Relaxed crystal structures

NaTl2 (P6/mmm), relaxed in r2SCAN:
{"group": "P6/mmm", "cell": {"a": 5.284, "c": 3.529}, "sites": [["Na", "1a", 0, 0, 0], ["Tl", "2d", "1/3", "2/3", 0.5]]}

NaHgTl2 (P4/mmm), relaxed in r2SCAN:
{"group": "P4/mmm", "cell": {"a": 4.749, "c": 4.764}, "sites": [["Na", "1a", 0, 0, 0], ["Hg", "1c", 0.5, 0.5, 0], ["Tl", "2e", 0, 0.5, 0.5]]}

NaTl3 (P63/mmc), relaxed in r2SCAN:
{"group": "P6_3/mmc", "cell": {"a": 6.957, "c": 5.381}, "sites": [["Na", "2c", "1/3", "2/3", 0.25], ["Tl", "6h", 0.8342, 0.6684, 0.25]]}

Na2Tl3Te3 (I-42m), relaxed in r2SCAN:
{"group": "I-42m", "cell": {"a": 9.22, "c": 11.947}, "sites": [["Na", "8i", 0.1732, 0.1732, 0.9113], ["Tl", "8i", 0.1322, 0.1322, 0.6068], ["Tl", "4d", 0, 0.5, 0.25], ["Te", "4c", 0, 0.5, 0], ["Te", "8i", 0.3483, 0.3483, 0.721]]}

Na2Tl5 (P4/mbm), relaxed in r2SCAN:
{"group": "P4/mbm", "cell": {"a": 10.753, "c": 3.47}, "sites": [["Na", "4h", 0.1895, 0.6895, 0.5], ["Tl", "2d", 0, 0.5, 0], ["Tl", "8i", 0.0496, 0.2011, 0]]}

NaTlSn2 (P4/mmm), relaxed in r2SCAN:
{"group": "P4/mmm", "cell": {"a": 4.545, "c": 5.203}, "sites": [["Na", "1a", 0, 0, 0], ["Tl", "1c", 0.5, 0.5, 0], ["Sn", "2e", 0, 0.5, 0.5]]}
